Relaxed structures: Fm-3m Ir(100) on P21/c Co2Al9(001)

5 cells of Ir(100) on 1 of Co2Al9(001), with [031] along [100]; the film is strained by +2.6% and +1.1% in the plane and −1.3% along its normal. The learned potential PET-MAD placed the film on the substrate, for up to three pairs of terminations. DFT then relaxed up to 6 Å on each side of the interface, with the rest of the substrate held and the rest of the film rigid, and the same atoms of each slab alone.

The interface (Al27Co6Ir35), relaxed in r2SCAN+rVV10:
68
Lattice="6.127 0 0 0 6.2156 0 0 0 38.4" pbc="T T F"
Co 0.541 2.336 7.249
Al 1.907 0.555 7.441
Al 4.911 0.927 7.387
Al 2.31 3.698 7.673
Al 5.255 4.049 7.682
Co 3.601 5.516 8.459
Al 0.497 2.427 9.533
Al 2.998 1.248 9.873
Al 1.662 5.065 9.95
Al 5.331 6.162 9.907
Al 4.024 3.788 10.237
Co 0.986 0.729 11.268
Al 5.015 1.821 11.783
Al 1.908 2.89 11.822
Al 6.107 4.902 12.143
Al 3.09 5.996 12.134
Co 4.002 3.838 12.678
Al 0.903 0.687 13.754
Al 3.34 1.893 14.016
Al 5.754 3.088 14.072
Al 2.021 4.299 14.058
Al 4.485 5.546 14.435
Co 1.379 2.409 15.536
Al 2.34 0.274 16.076
Al 5.42 1.346 16.064
Al 3.49 3.354 16.191
Al 0.45 4.525 16.218
Co 4.432 5.485 16.871
Al 1.362 2.401 18.088
Al 3.843 1.181 18.273
Al 5.012 3.644 18.331
Al 2.563 4.936 18.292
Al 0.15 6.125 18.305
Ir 1.969 0.575 19.907
Ir 5.667 1.8 19.916
Ir 3.17 3.026 19.914
Ir 0.757 4.256 19.923
Ir 4.422 5.528 19.904
Ir 3.811 1.173 21.846
Ir 5.035 3.656 21.847
Ir 2.587 4.902 21.849
Ir 0.137 6.143 21.848
Ir 1.361 2.415 21.869
Ir 1.974 0.546 23.714
Ir 5.647 1.792 23.714
Ir 3.202 3.037 23.716
Ir 0.747 4.284 23.715
Ir 4.425 5.523 23.713
Ir 3.811 1.172 25.606
Ir 1.36 2.415 25.606
Ir 5.037 3.658 25.606
Ir 2.586 4.901 25.606
Ir 0.135 6.144 25.606
Ir 1.974 0.55 27.513
Ir 5.65 1.793 27.513
Ir 3.199 3.036 27.513
Ir 0.748 4.279 27.513
Ir 4.424 5.523 27.513
Ir 3.814 1.174 29.419
Ir 1.363 2.417 29.419
Ir 5.04 3.66 29.419
Ir 2.589 4.903 29.419
Ir 0.138 6.146 29.419
Ir 1.98 0.553 31.204
Ir 5.656 1.796 31.204
Ir 3.205 3.039 31.204
Ir 0.754 4.282 31.204
Ir 4.43 5.526 31.204

The strained slab of Fm-3m Ir(100) alone (Ir35), relaxed in r2SCAN+rVV10:
35
Lattice="6.127 0 0 0 6.2156 0 0 0 25.6" pbc="T T F"
Ir 1.994 0.56 7.221
Ir 5.67 1.803 7.221
Ir 3.22 3.046 7.221
Ir 0.769 4.289 7.221
Ir 4.445 5.532 7.221
Ir 3.833 1.181 8.998
Ir 1.382 2.424 8.998
Ir 5.058 3.667 8.998
Ir 2.607 4.91 8.998
Ir 0.157 6.154 8.998
Ir 1.994 0.56 10.908
Ir 5.671 1.803 10.908
Ir 3.22 3.046 10.908
Ir 0.769 4.289 10.908
Ir 4.445 5.532 10.908
Ir 3.832 1.181 12.798
Ir 1.381 2.424 12.798
Ir 5.057 3.667 12.798
Ir 2.607 4.911 12.798
Ir 0.156 6.154 12.798
Ir 1.995 0.56 14.705
Ir 5.671 1.803 14.705
Ir 3.22 3.046 14.705
Ir 0.769 4.289 14.705
Ir 4.445 5.532 14.705
Ir 3.835 1.183 16.61
Ir 1.384 2.426 16.61
Ir 5.061 3.67 16.61
Ir 2.61 4.913 16.61
Ir 0.159 6.156 16.61
Ir 2.001 0.563 18.396
Ir 5.677 1.806 18.396
Ir 3.226 3.049 18.396
Ir 0.775 4.292 18.396
Ir 4.451 5.535 18.396

The interface (Al27Co6Ir35), relaxed in r2SCAN+rVV10:
68
Lattice="6.127 0 0 0 6.2156 0 0 0 38.4" pbc="T T F"
Al 6.042 0.466 7.239
Al 2.478 1.768 7.347
Al 4.757 3.06 7.319
Al 1.151 4.339 7.414
Al 3.618 5.468 7.794
Co 0.536 2.356 8.633
Al 1.474 0.222 9.408
Al 4.535 1.359 9.373
Al 2.643 3.346 9.572
Al 5.651 4.42 9.589
Co 3.576 5.493 10.218
Al 0.484 2.414 11.168
Al 2.947 1.211 11.574
Al 1.625 4.986 11.628
Al 5.352 6.21 11.581
Al 4.079 3.813 11.923
Co 0.981 0.73 12.963
Al 5.057 1.816 13.569
Al 1.891 2.86 13.581
Al 3.047 5.95 13.789
Al 0.017 4.873 13.873
Co 4.025 3.829 14.354
Al 0.936 0.696 15.411
Al 3.359 1.897 15.708
Al 2.121 4.284 15.894
Al 4.484 5.678 15.989
Al 5.635 3.277 16.081
Co 1.424 2.278 17.038
Al 2.333 0.279 18.085
Al 5.669 1.242 18.082
Al 3.368 2.969 18.249
Co 4.535 5.213 18.238
Al 0.7 4.113 18.321
Ir 1.444 2.159 19.795
Ir 3.936 0.947 19.933
Ir 5.115 3.411 20.007
Ir 2.688 4.701 19.961
Ir 0.247 5.91 19.95
Ir 2.069 0.331 21.828
Ir 5.767 1.56 21.835
Ir 3.271 2.787 21.829
Ir 0.858 4.028 21.832
Ir 4.533 5.295 21.845
Ir 3.919 0.942 23.709
Ir 1.46 2.18 23.709
Ir 5.125 3.417 23.709
Ir 2.685 4.674 23.708
Ir 0.243 5.898 23.71
Ir 2.074 0.315 25.601
Ir 5.75 1.558 25.601
Ir 3.299 2.801 25.601
Ir 0.848 4.044 25.601
Ir 4.524 5.287 25.601
Ir 3.912 0.937 27.508
Ir 1.462 2.18 27.508
Ir 5.138 3.423 27.508
Ir 2.687 4.666 27.508
Ir 0.236 5.909 27.508
Ir 2.077 0.317 29.413
Ir 5.753 1.56 29.413
Ir 3.302 2.803 29.413
Ir 0.851 4.046 29.413
Ir 4.528 5.29 29.413
Ir 3.918 0.94 31.199
Ir 1.468 2.183 31.199
Ir 5.144 3.426 31.199
Ir 2.693 4.669 31.199
Ir 0.242 5.912 31.199
